Relaxed point defects in SnMg30Te32 (P-43m)

Each is one defect in a periodic cell, named by the atoms that it adds and removes. Nearby atoms may have rearranged, and its site needn't be the most stable one. Unless it was free, the lattice is the bulk crystal's, which may come from another functional.

One interstitial Ag atom (AgMg30SnTe32, net moment 1 μB), relaxed in r2SCAN+rVV10 with the lattice free:
64
Lattice="12.9024 0 0 0 12.9024 0 12.9024 12.9024 12.9024" pbc="T T T"
Mg 9.597 3.28 0.04
Mg 3.254 9.623 0.04
Te 8.028 1.609 1.606
Te 4.818 4.844 1.622
Te 11.268 4.849 1.606
Te 8.033 8.059 1.622
Te 14.486 8.054 1.606
Te 4.823 11.294 1.606
Te 14.569 1.692 1.689
Te 11.185 11.211 1.689
Mg 6.453 3.256 3.252
Mg 12.834 3.28 3.277
Mg 9.621 6.424 3.252
Mg 16.132 6.479 3.252
Mg 6.398 9.647 3.252
Mg 12.92 9.623 3.277
Mg 9.597 12.946 3.277
Mg 16.157 12.86 3.277
Te 8.042 4.835 4.832
Te 14.502 4.844 4.841
Te 11.252 8.059 4.841
Te 17.712 8.068 4.832
Te 8.033 11.278 4.841
Te 14.486 11.294 4.845
Te 11.268 14.512 4.845
Te 17.721 14.528 4.841
Mg 12.877 6.452 6.448
Ag 19.328 6.452 6.448
Mg 16.132 9.647 6.42
Mg 12.877 12.903 6.448
Mg 19.328 12.903 6.448
Mg 9.621 16.158 6.42
Mg 9.621 9.647 6.476
Mg 16.132 16.158 6.476
Te 14.502 8.059 8.055
Te 20.944 8.068 8.064
Te 11.268 11.294 8.051
Te 17.721 11.278 8.055
Te 14.486 14.512 8.051
Te 20.935 14.528 8.055
Te 11.252 17.747 8.055
Te 17.712 17.738 8.064
Mg 12.834 9.623 9.619
Mg 19.356 9.647 9.644
Mg 16.157 12.946 9.619
Mg 22.499 12.86 9.619
Mg 12.92 16.183 9.619
Mg 19.3 16.158 9.644
Mg 16.132 19.326 9.644
Mg 22.524 19.382 9.644
Te 14.569 11.211 11.207
Te 24.087 14.595 11.207
Te 20.931 11.294 11.291
Te 17.725 14.512 11.291
Te 20.935 17.747 11.275
Te 14.486 17.751 11.291
Te 17.721 20.961 11.275
Te 24.17 20.957 11.291
Mg 19.328 12.903 12.899
Sn 25.779 12.903 12.899
Mg 16.157 16.183 12.856
Mg 19.328 19.354 12.899
Mg 25.779 19.354 12.899
Mg 22.499 22.525 12.856
